Relaxed structures from a DFT study of a vacancy of Si next to a vacancy of Si in Si (Fd-3m)

They can include metastable forms and reference structures, such as a clean host or a free molecule. Learned potentials proposed many of the starting structures, and made any amorphous part.

A periodic cell (Si254, charge +1, net moment 1 μB), relaxed in r2SCAN:
254
Lattice="-10.8885 10.8885 10.8885 10.8885 -10.8885 10.8885 10.8885 10.8885 -10.8885" pbc="T T T"
Si 9.538 9.53 -9.518
Si 10.895 8.168 -8.154
Si 8.193 10.887 -8.139
Si 9.534 6.805 -6.795
Si 14.965 6.807 -6.793
Si 6.832 9.528 -6.778
Si 10.893 5.449 -5.431
Si 16.326 5.443 -5.436
Si 8.207 8.17 -5.407
Si 5.454 10.885 -5.434
Si 14.968 4.087 -4.069
Si 6.819 6.801 -4.084
Si 12.265 6.811 -4.056
Si 4.087 9.53 -4.073
Si 6.817 12.247 -4.076
Si 9.594 9.524 -4.02
Si 2.721 5.443 -2.723
Si 8.185 5.449 -2.721
Si 13.618 5.458 -2.689
Si 5.449 8.161 -2.722
Si 2.722 10.885 -2.711
Si 8.185 10.886 -2.711
Si 5.448 13.614 -2.727
Si 2.724 16.33 -2.721
Si 10.994 8.184 -2.625
Si 4.088 1.366 -1.365
Si 17.705 4.043 -1.373
Si 1.36 4.084 -1.362
Si 6.814 4.085 -1.367
Si 12.252 4.077 -1.359
Si 4.085 6.803 -1.36
Si 1.357 9.525 -1.353
Si 6.814 9.525 -1.359
Si 4.083 12.254 -1.359
Si 1.362 14.974 -1.359
Si 9.559 6.814 -1.348
Si 0.01 -0.003 0.004
Si 2.723 2.724 0.002
Si 8.171 2.725 -0.004
Si 13.608 2.706 -0.004
Si 19.065 2.703 0.004
Si -0.008 5.443 0.007
Si 5.446 5.44 -0.002
Si 10.913 5.45 0.007
Si 16.347 5.389 -0.015
Si 2.718 8.161 0.005
Si 8.176 8.166 0.002
Si 5.446 10.888 -0.001
Si 2.719 13.612 0.004
Si 2.723 19.049 0
Si 4.082 -1.361 1.363
Si 9.517 -1.359 1.357
Si 14.971 -1.36 1.362
Si 12.244 1.349 1.357
Si 17.707 1.348 1.373
Si 1.361 1.366 1.366
Si 6.804 1.366 1.361
Si 4.08 4.086 1.363
Si 9.538 4.086 1.365
Si 14.969 4.059 1.364
Si 1.349 6.807 1.367
Si 6.808 6.804 1.357
Si 12.287 6.794 1.405
Si 4.081 9.527 1.363
Si 9.54 9.523 1.366
Si 1.351 12.249 1.359
Si 6.809 12.254 1.356
Si 4.081 14.975 1.364
Si 1.356 17.69 1.365
Si 5.439 -2.727 2.726
Si 10.877 -2.713 2.723
Si 16.344 -2.71 2.735
Si 2.723 0.002 2.731
Si 8.155 -0.004 2.723
Si 13.609 -0.002 2.724
Si -0.001 2.726 2.736
Si 5.44 2.723 2.725
Si 10.878 2.702 2.72
Si 16.336 2.706 2.725
Si 2.716 5.441 2.731
Si 8.165 5.441 2.72
Si 13.584 5.378 2.748
Si 10.883 8.148 2.729
Si -0.027 8.176 2.713
Si 5.444 8.161 2.721
Si 2.713 10.89 2.721
Si 8.17 10.89 2.714
Si -0.032 13.601 2.709
Si 5.442 13.612 2.721
Si 2.713 16.33 2.728
Si 14.927 6.794 4.045
Si -1.466 12.231 3.987
Si 9.523 -4.081 4.084
Si 14.975 -4.065 4.094
Si 1.372 -1.36 4.102
Si 6.797 -1.363 4.087
Si 12.247 -1.362 4.086
Si 14.976 1.349 4.089
Si -1.325 1.356 4.124
Si 4.085 1.361 4.093
Si 9.518 1.352 4.083
Si 12.23 4.039 4.103
Si 1.362 4.078 4.102
Si 6.803 4.085 4.082
Si 17.692 4.077 4.08
Si -1.389 6.811 4.067
Si 4.079 6.802 4.088
Si 9.522 6.796 4.088
Si 1.342 9.529 4.072
Si 6.806 9.53 4.072
Si 12.241 9.5 4.092
Si 4.078 12.254 4.083
Si 1.342 14.966 4.082
Si -2.82 8.184 5.339
Si 10.884 -5.438 5.449
Si 10.887 0.002 5.446
Si 8.171 2.731 5.439
Si -0.013 5.449 5.439
Si 10.888 5.437 5.444
Si 13.604 8.148 5.45
Si 2.71 8.168 5.438
Si 8.166 8.175 5.435
Si -0.067 10.891 5.381
Si 5.44 10.885 5.434
Si -2.739 13.604 5.417
Si 2.708 13.615 5.445
Si 2.731 -2.712 5.471
Si 8.157 -2.722 5.451
Si 13.609 -2.712 5.455
Si 0.063 0.002 5.511
Si 5.449 0.003 5.456
Si -2.713 2.721 5.451
Si 2.735 2.713 5.476
Si 13.612 2.702 5.455
Si 5.447 5.441 5.455
Si -1.425 9.525 6.739
Si 6.81 -4.09 6.817
Si 12.249 -4.081 6.81
Si 4.101 -1.35 6.839
Si 9.529 -1.369 6.803
Si 6.812 1.379 6.799
Si 12.25 1.352 6.815
Si -1.348 4.077 6.811
Si 4.09 4.077 6.83
Si 9.527 4.09 6.805
Si 14.968 4.086 6.795
Si -4.097 6.814 6.774
Si 1.351 6.805 6.798
Si 6.803 6.824 6.795
Si 12.245 6.796 6.811
Si 4.073 9.53 6.795
Si 9.529 9.525 6.804
Si -4.093 12.238 6.779
Si 1.32 12.245 6.769
Si 6.806 12.239 6.794
Si -6.799 14.972 6.798
Si -1.366 14.966 6.792
Si 1.457 1.343 6.91
Si -2.724 5.449 8.148
Si 8.186 5.487 8.147
Si -0.037 8.17 8.125
Si -2.734 10.886 8.148
Si 2.695 10.887 8.14
Si 8.164 -5.459 8.169
Si 5.438 -2.721 8.196
Si 10.882 -2.722 8.175
Si 8.175 0.028 8.158
Si 0.027 2.716 8.183
Si 5.488 2.733 8.204
Si 10.894 2.731 8.162
Si 2.724 5.45 8.17
Si -5.447 8.166 8.157
Si 5.44 8.177 8.161
Si 10.898 8.175 8.167
Si -8.158 10.89 8.163
Si 8.169 10.889 8.164
Si -5.439 13.608 8.154
Si -0.007 13.61 8.157
Si 5.44 13.592 8.156
Si 2.895 0.009 8.344
Si 9.515 -4.09 9.523
Si 6.857 -1.372 9.476
Si -1.335 1.35 9.537
Si 9.533 1.379 9.521
Si -4.077 4.085 9.519
Si 1.394 4.069 9.535
Si 6.831 4.149 9.502
Si -6.802 6.804 9.525
Si -1.361 6.801 9.514
Si 4.079 6.821 9.525
Si 9.537 6.825 9.529
Si -9.516 9.53 9.527
Si -4.085 9.525 9.519
Si 1.334 9.528 9.501
Si 6.806 9.529 9.526
Si -1.368 12.247 9.516
Si 4.071 12.237 9.514
Si 4.108 -4.078 9.591
Si 1.54 -1.372 9.703
Si 4.351 1.364 9.745
Si 8.128 2.733 10.845
Si 8.138 -2.721 10.895
Si 0.033 -0.012 10.907
Si 10.876 0.003 10.883
Si -2.71 2.72 10.883
Si 2.785 2.715 10.914
Si -5.442 5.44 10.886
Si 0.014 5.44 10.885
Si 10.878 5.441 10.885
Si 5.446 5.468 10.886
Si -2.723 8.161 10.883
Si 2.709 8.178 10.877
Si 8.172 8.177 10.893
Si -5.443 10.888 10.887
Si -0.011 10.885 10.879
Si 5.445 10.887 10.888
Si 2.943 -2.726 11.16
Si 6.586 1.363 11.98
Si 6.741 -4.078 12.224
Si 9.494 -1.35 12.231
Si 1.389 1.36 12.245
Si -1.354 4.084 12.243
Si 9.503 4.077 12.243
Si -4.084 6.803 12.248
Si 1.35 6.823 12.246
Si 9.513 -6.802 12.253
Si 4.069 4.137 12.264
Si 6.808 6.821 12.253
Si 5.172 -2.726 13.389
Si 7.989 0.009 13.437
Si 5.419 2.715 13.547
Si 8.133 -5.431 13.603
Si 0.011 2.729 13.616
Si -2.721 5.443 13.611
Si 8.163 5.45 13.609
Si 2.711 5.483 13.622
Si 2.671 0.011 13.662
Si 6.63 -1.371 14.793
Si 4.088 1.36 14.944
Si 6.798 4.069 14.939
Si -1.355 1.361 14.963
Si -4.083 4.084 14.973
Si 1.363 4.098 14.97
Si 5.437 -5.439 16.308
Si -0.002 0.007 16.335
Si 5.425 -0.012 16.299
Si -2.722 2.72 16.329
Si 2.717 2.729 16.321
Si 5.448 5.44 16.319
Si 4.078 -1.365 17.682
Si 1.369 1.361 17.688
Si -1.357 4.076 17.69
Si 0.004 2.72 19.054
Si -1.35 1.351 20.415

A periodic cell (Si254, charge +1, net moment 1 μB), relaxed in HSE06:
254
Lattice="-10.8781 10.8781 10.8781 10.8781 -10.8781 10.8781 10.8781 10.8781 -10.8781" pbc="T T T"
Si 8.174 10.849 -8.154
Si 9.532 6.801 -6.788
Si 6.814 9.5 -6.784
Si 9.501 12.237 -6.793
Si 10.887 5.441 -5.425
Si 5.455 5.454 -5.423
Si 8.192 8.156 -5.406
Si 5.444 10.857 -5.435
Si 8.121 13.607 -5.448
Si 4.085 4.1 -4.068
Si 9.527 4.079 -4.067
Si 14.948 4.082 -4.066
Si 12.25 6.801 -4.057
Si 4.085 9.502 -4.072
Si 6.796 12.227 -4.08
Si 6.834 6.797 -4.045
Si 9.563 9.511 -4.029
Si 5.428 13.607 -2.755
Si 10.885 2.726 -2.702
Si 2.721 5.45 -2.707
Si 8.213 5.445 -2.671
Si 13.605 5.45 -2.688
Si 5.453 8.154 -2.707
Si 2.722 10.852 -2.707
Si 8.171 10.876 -2.711
Si 10.954 8.161 -2.638
Si 4.084 1.367 -1.364
Si 1.361 4.081 -1.356
Si 6.816 4.073 -1.361
Si 17.692 4.06 -1.356
Si 4.077 12.242 -1.375
Si 1.358 14.949 -1.359
Si 6.783 14.967 -1.401
Si 4.073 17.671 -1.38
Si 14.951 1.359 -1.343
Si 12.255 4.086 -1.324
Si 4.086 6.8 -1.347
Si 9.605 6.793 -1.277
Si 1.361 9.507 -1.346
Si 6.816 9.514 -1.35
Si 2.721 2.722 0.003
Si 8.183 2.726 0.001
Si 13.606 2.729 0.037
Si 19.035 2.692 0.002
Si -0.001 5.439 0.011
Si 5.448 5.432 0.001
Si 16.287 5.412 0.014
Si 2.722 8.153 0.014
Si 8.185 8.156 0.016
Si 0.008 10.891 -0.006
Si 5.444 10.882 -0.008
Si 2.723 13.595 -0.002
Si 0.013 16.329 -0.004
Si 5.435 16.316 -0.017
Si 11.016 5.464 0.128
Si 17.693 1.298 1.343
Si 6.81 1.36 1.349
Si 6.809 12.239 1.348
Si 12.238 1.349 1.362
Si 1.359 1.36 1.358
Si 4.082 4.08 1.364
Si 9.559 4.088 1.375
Si 14.981 4.064 1.441
Si 1.359 6.796 1.371
Si 6.812 6.795 1.362
Si -1.348 9.547 1.363
Si 4.082 9.525 1.361
Si 9.557 9.501 1.374
Si 1.363 12.243 1.363
Si -1.345 14.983 1.36
Si 4.085 14.955 1.354
Si 1.376 17.68 1.356
Si -1.345 20.381 1.358
Si 12.469 6.78 1.59
Si 2.722 0 2.72
Si 8.166 0.004 2.714
Si 13.593 -0.021 2.714
Si 16.34 2.638 2.696
Si -0.005 2.713 2.732
Si 5.443 2.714 2.715
Si 10.913 2.729 2.73
Si -2.734 5.412 2.749
Si 2.717 5.434 2.729
Si 8.175 5.438 2.723
Si 10.93 8.146 2.75
Si -0.01 8.162 2.715
Si 5.443 8.158 2.717
Si 2.717 10.879 2.723
Si 8.177 10.874 2.712
Si -0.012 13.595 2.715
Si 5.443 13.592 2.715
Si -2.713 16.33 2.724
Si 2.722 16.31 2.718
Si 0.014 19.031 2.723
Si 13.908 5.423 3.071
Si 4.076 -4.077 4.079
Si 14.956 -4.08 4.081
Si 1.36 -1.355 4.085
Si 6.797 -1.354 4.076
Si 12.23 -1.376 4.073
Si 14.953 1.326 4.083
Si 4.076 1.364 4.08
Si 9.533 1.364 4.081
Si 1.346 4.082 4.088
Si 6.804 4.077 4.073
Si 12.29 4.063 4.131
Si 17.595 4.064 4.055
Si -1.396 6.817 4.062
Si 4.079 6.801 4.082
Si 9.538 6.793 4.085
Si 1.35 9.521 4.079
Si 6.806 9.523 4.072
Si -1.388 12.233 4.072
Si 4.078 12.242 4.082
Si -4.075 14.976 4.084
Si 1.355 14.954 4.083
Si 6.794 14.958 4.076
Si 15.965 5.423 5.128
Si -2.936 8.168 5.233
Si 10.865 -5.428 5.438
Si 2.72 -2.718 5.448
Si 8.144 -2.725 5.436
Si 13.595 -2.723 5.441
Si 5.435 0.001 5.441
Si 10.865 -0.026 5.436
Si 2.712 2.715 5.45
Si 8.16 2.717 5.435
Si -0.032 5.45 5.431
Si 5.44 5.432 5.436
Si 10.882 5.421 5.446
Si 2.71 8.161 5.438
Si 8.167 8.161 5.429
Si -0.039 10.867 5.425
Si 5.438 10.878 5.436
Si -2.723 13.605 5.439
Si 2.708 13.593 5.446
Si 5.429 16.312 5.441
Si 0 0.002 5.455
Si 13.565 2.635 5.471
Si 13.545 8.176 5.491
Si -4.31 6.78 6.567
Si 14.905 4.063 6.746
Si -1.488 9.493 6.683
Si 9.514 -6.797 6.797
Si 6.787 -4.082 6.799
Si 12.235 -4.083 6.801
Si 4.079 -1.358 6.808
Si 9.504 -1.372 6.797
Si 12.213 1.302 6.823
Si 1.36 1.352 6.821
Si 6.795 1.365 6.795
Si -1.396 4.086 6.781
Si 4.075 4.076 6.803
Si 9.517 4.071 6.8
Si 1.337 6.801 6.786
Si 6.802 6.802 6.782
Si 12.225 6.779 6.811
Si 4.073 9.523 6.798
Si 9.526 9.521 6.789
Si -4.09 12.219 6.758
Si 1.337 12.231 6.798
Si 6.8 12.238 6.799
Si -2.848 5.464 8.02
Si 2.705 5.441 8.15
Si 8.162 5.451 8.145
Si -5.47 8.146 8.106
Si -0.082 8.161 8.082
Si 5.435 8.152 8.144
Si -2.739 10.87 8.126
Si -5.434 13.592 8.142
Si 10.872 -8.149 8.164
Si 8.147 -5.439 8.159
Si 5.443 -2.716 8.168
Si 10.878 -2.715 8.158
Si 2.733 -0.011 8.197
Si 8.164 0.013 8.15
Si -0.018 2.726 8.151
Si 5.443 2.717 8.171
Si 10.879 2.711 8.157
Si 13.59 5.421 8.154
Si 10.875 8.167 8.162
Si 2.703 10.88 8.158
Si 8.159 10.873 8.152
Si 5.426 13.591 8.163
Si -1.443 6.793 9.431
Si 9.526 -4.098 9.51
Si 6.795 -1.332 9.506
Si -1.343 1.351 9.525
Si 4.086 1.355 9.546
Si 9.518 1.369 9.518
Si 1.347 4.079 9.509
Si 6.798 4.105 9.503
Si 4.068 6.801 9.505
Si 9.519 6.8 9.518
Si -9.509 9.521 9.51
Si -4.094 9.501 9.479
Si 1.309 9.511 9.473
Si 6.8 9.503 9.503
Si -1.367 12.229 9.501
Si 9.525 12.227 9.511
Si 4.096 -4.061 9.554
Si 1.475 -1.385 9.646
Si -0.049 5.445 10.824
Si 2.686 8.156 10.844
Si 8.184 -2.663 10.852
Si 0.032 -0.009 10.897
Si 5.488 0.022 10.924
Si -2.721 2.726 10.853
Si 2.719 2.727 10.881
Si 8.183 2.775 10.853
Si 5.434 5.452 10.871
Si -8.149 8.161 10.869
Si -2.736 8.156 10.851
Si 8.159 8.157 10.877
Si 5.434 10.849 10.862
Si -10.872 10.873 10.877
Si -5.432 10.874 10.86
Si -0.009 10.876 10.866
Si 2.925 -2.71 11.094
Si 6.957 -4.201 12.079
Si 9.514 -6.818 12.223
Si 1.4 1.341 12.248
Si 6.83 1.443 12.207
Si -1.359 4.073 12.22
Si 4.074 4.097 12.233
Si -4.082 6.795 12.224
Si 1.325 6.797 12.202
Si 6.798 6.801 12.238
Si -6.792 9.523 12.23
Si -1.37 9.514 12.22
Si 4.064 9.5 12.222
Si 4.401 -1.349 12.503
Si 8.112 0.022 13.549
Si 2.788 -0.007 13.634
Si 0.016 2.714 13.592
Si 5.441 2.749 13.595
Si -2.721 5.432 13.588
Si 2.703 5.454 13.581
Si -5.437 8.158 13.593
Si -0.014 8.154 13.583
Si 5.438 8.155 13.599
Si 6.533 -1.349 14.635
Si -1.373 6.8 14.95
Si 1.382 -1.347 14.969
Si -1.357 1.367 14.952
Si 4.062 1.424 14.974
Si 1.348 4.1 14.951
Si 5.403 -0.007 16.248
Si 0.007 0.019 16.321
Si -2.724 2.722 16.315
Si 2.705 2.766 16.331
Si 4.067 -1.347 17.654
Si 1.359 1.382 17.677
Si 2.715 0.019 19.029

A periodic cell (Si254), relaxed in r2SCAN:
254
Lattice="-10.8885 10.8885 10.8885 10.8885 -10.8885 10.8885 10.8885 10.8885 -10.8885" pbc="T T T"
Si 9.532 9.525 -9.524
Si 10.887 8.157 -8.157
Si 8.167 10.888 -8.168
Si 6.809 9.521 -6.808
Si 12.253 9.521 -6.786
Si 10.896 5.451 -5.428
Si 8.17 8.152 -5.446
Si 10.889 10.886 -5.432
Si 6.8 6.757 -4.127
Si 12.255 6.825 -4.05
Si 9.529 9.524 -4.071
Si 6.793 12.252 -4.096
Si 14.967 4.161 -4.009
Si 5.443 8.135 -2.753
Si 10.895 2.745 -2.72
Si 16.331 2.747 -2.706
Si 8.167 5.437 -2.733
Si 10.903 8.183 -2.687
Si 2.733 10.883 -2.728
Si 8.144 10.885 -2.736
Si 5.442 13.614 -2.726
Si 2.732 16.344 -2.726
Si 13.634 5.57 -2.608
Si 9.529 1.37 -1.37
Si 14.969 1.373 -1.357
Si 6.802 4.073 -1.377
Si 4.083 6.774 -1.392
Si 9.523 6.811 -1.361
Si 1.377 9.523 -1.363
Si 6.791 9.514 -1.376
Si 4.085 12.251 -1.362
Si 9.48 12.263 -1.375
Si 1.383 14.984 -1.361
Si 12.26 4.121 -1.345
Si 5.444 0.001 -0.003
Si 10.884 0.003 -0.003
Si 16.333 0.003 -0.001
Si 2.719 2.718 -0.006
Si 8.172 2.729 -0.004
Si 13.611 2.738 0.006
Si 5.441 5.43 -0.011
Si 10.902 5.481 0.011
Si 2.735 8.15 -0.013
Si 8.15 8.164 -0.004
Si 0.023 10.888 0.001
Si 5.442 10.889 0
Si 10.829 10.909 -0.02
Si 2.733 13.617 0.006
Si 8.143 13.624 0.003
Si 2.715 19.056 0
Si 4.082 -1.363 1.364
Si 9.531 -1.364 1.364
Si 14.971 -1.364 1.362
Si 1.361 1.358 1.361
Si 6.812 1.359 1.362
Si 12.247 1.367 1.357
Si 17.698 1.368 1.356
Si -1.36 4.092 1.359
Si 4.087 4.069 1.358
Si 9.534 4.1 1.364
Si 14.968 4.105 1.368
Si 1.384 6.79 1.359
Si 6.793 6.798 1.356
Si 12.249 6.86 1.408
Si -1.301 9.505 1.383
Si 4.084 9.527 1.362
Si 9.503 9.528 1.361
Si 1.376 12.252 1.365
Si 6.791 12.265 1.375
Si 4.085 14.985 1.373
Si 1.355 17.687 1.365
Si 5.446 -2.718 2.735
Si 10.887 -2.731 2.731
Si 2.719 -0.006 2.73
Si 8.168 -0.005 2.728
Si 13.604 0 2.721
Si 0 2.723 2.723
Si 5.441 2.707 2.726
Si 10.886 2.724 2.723
Si 16.335 2.732 2.713
Si 2.734 5.43 2.725
Si 8.144 5.432 2.723
Si -2.716 5.464 2.722
Si 13.601 5.455 2.736
Si 10.817 8.14 2.749
Si 0.048 8.152 2.737
Si 5.441 8.165 2.724
Si 2.735 10.902 2.738
Si 8.149 10.893 2.724
Si 0.003 13.605 2.722
Si 2.724 16.342 2.739
Si 5.443 13.642 2.754
Si 12.247 9.483 4.028
Si -1.376 12.232 4.048
Si 4.084 -4.067 4.11
Si 9.52 -4.081 4.106
Si 6.804 -1.356 4.099
Si 12.244 -1.365 4.09
Si -1.359 1.36 4.086
Si 4.081 1.351 4.095
Si 9.528 1.361 4.086
Si 14.975 1.364 4.069
Si 1.364 4.075 4.087
Si 6.795 4.072 4.088
Si 12.245 4.084 4.084
Si -1.344 6.806 4.082
Si 4.084 6.801 4.087
Si 9.481 6.785 4.103
Si 1.384 9.53 4.098
Si 6.793 9.533 4.089
Si 9.522 12.25 4.078
Si 4.083 12.281 4.114
Si 1.359 14.978 4.093
Si -1.368 17.671 4.081
Si 13.613 -2.738 5.435
Si 16.328 -0.004 5.431
Si -2.725 2.725 5.438
Si 8.17 2.722 5.448
Si 13.621 2.725 5.433
Si 0.007 5.44 5.449
Si 10.882 5.444 5.444
Si -2.719 8.167 5.421
Si 13.601 8.153 5.432
Si -0.003 10.892 5.432
Si -2.729 13.59 5.411
Si 5.448 -5.37 5.524
Si 2.738 -2.705 5.485
Si 8.155 -2.707 5.483
Si 5.448 0.006 5.469
Si 10.881 0.003 5.461
Si 2.72 2.712 5.458
Si 5.441 5.439 5.45
Si 2.734 8.164 5.459
Si 8.144 8.166 5.456
Si 5.441 10.899 5.457
Si 2.727 13.658 5.488
Si 9.52 -6.79 6.813
Si 12.248 -4.094 6.798
Si 9.514 -1.35 6.842
Si 14.974 -1.372 6.793
Si 1.358 1.359 6.83
Si 6.813 1.374 6.819
Si 12.271 1.361 6.793
Si -1.368 4.087 6.802
Si 4.079 4.077 6.812
Si 9.534 4.083 6.806
Si 14.974 4.089 6.799
Si -4.081 6.814 6.792
Si 1.364 6.802 6.813
Si 6.795 6.802 6.817
Si 12.245 6.805 6.803
Si -1.362 9.53 6.794
Si 4.087 9.531 6.82
Si 9.534 9.524 6.789
Si -4.099 12.233 6.766
Si 1.357 12.264 6.807
Si 6.802 12.265 6.815
Si -1.369 14.964 6.789
Si 6.782 -3.969 6.932
Si 4.09 -1.328 6.862
Si 13.616 -5.488 8.118
Si 10.935 2.742 8.146
Si -2.725 10.894 8.148
Si -5.446 13.594 8.14
Si 8.16 -5.413 8.187
Si 10.892 -2.722 8.172
Si 2.74 0.029 8.224
Si 8.167 0.045 8.222
Si -0.017 2.72 8.169
Si 5.434 2.709 8.182
Si 2.719 5.432 8.176
Si 8.17 5.443 8.166
Si -2.725 5.451 8.163
Si -5.442 8.175 8.155
Si -0.002 8.167 8.164
Si 5.441 8.163 8.181
Si 10.887 8.166 8.164
Si 2.718 10.895 8.17
Si 8.172 10.892 8.159
Si 5.457 -2.517 8.379
Si 9.529 -9.519 9.518
Si 6.79 -6.769 9.543
Si 12.247 -6.809 9.513
Si 9.516 -4.053 9.544
Si 9.597 1.388 9.501
Si -4.096 4.097 9.525
Si 1.354 4.063 9.529
Si 6.814 4.072 9.513
Si -6.802 6.82 9.524
Si -1.361 6.805 9.528
Si 4.081 6.795 9.537
Si 9.529 6.804 9.527
Si -4.08 9.533 9.52
Si 1.36 9.527 9.53
Si 6.812 9.527 9.529
Si -6.808 12.245 9.515
Si 1.369 -1.323 9.585
Si 4.162 1.32 9.579
Si 4.072 -3.874 9.733
Si 6.811 -1.06 9.814
Si 8.165 2.667 10.842
Si 10.885 -10.886 10.886
Si 8.164 -8.15 10.883
Si 5.438 -5.393 10.92
Si 10.888 -5.435 10.885
Si 8.165 -2.672 10.927
Si 2.734 2.673 10.862
Si -0.002 5.435 10.891
Si 5.448 5.421 10.883
Si 10.881 5.427 10.886
Si -5.449 5.458 10.892
Si -2.722 8.169 10.889
Si 2.718 8.159 10.894
Si 8.169 8.161 10.893
Si 2.726 -2.44 11.198
Si 6.801 1.075 11.937
Si 1.364 1.31 12.211
Si 4.089 4.03 12.218
Si 9.512 4.046 12.238
Si 6.804 6.79 12.245
Si 6.793 -4.034 12.275
Si -1.361 4.073 12.253
Si -4.08 6.809 12.256
Si 1.364 6.788 12.256
Si 2.719 -0.302 13.327
Si 5.456 2.511 13.404
Si 5.367 -2.684 13.564
Si 8.158 -0.038 13.552
Si 0.011 2.69 13.595
Si -2.72 5.447 13.625
Si 2.737 5.406 13.595
Si 8.155 5.406 13.596
Si 5.446 8.155 13.607
Si 4.071 1.157 14.761
Si 6.788 -1.388 14.916
Si 6.781 3.957 14.856
Si 6.808 -6.794 14.963
Si 4.091 -4.07 14.957
Si -4.089 4.127 15.02
Si 1.366 4.052 14.952
Si 4.084 6.78 14.956
Si 2.745 2.608 16.207
Si 5.448 -5.439 16.327
Si 0.013 -0.011 16.296
Si 5.437 -0.033 16.278
Si -2.722 2.733 16.34
Si 0.007 5.428 16.326
Si 5.448 5.365 16.258
Si 4.079 4.009 17.615
Si 4.079 -1.368 17.67
Si 1.371 1.346 17.655
Si 2.723 -0.006 19.039
Si 0.007 2.719 19.032
Si 1.359 -1.357 20.41
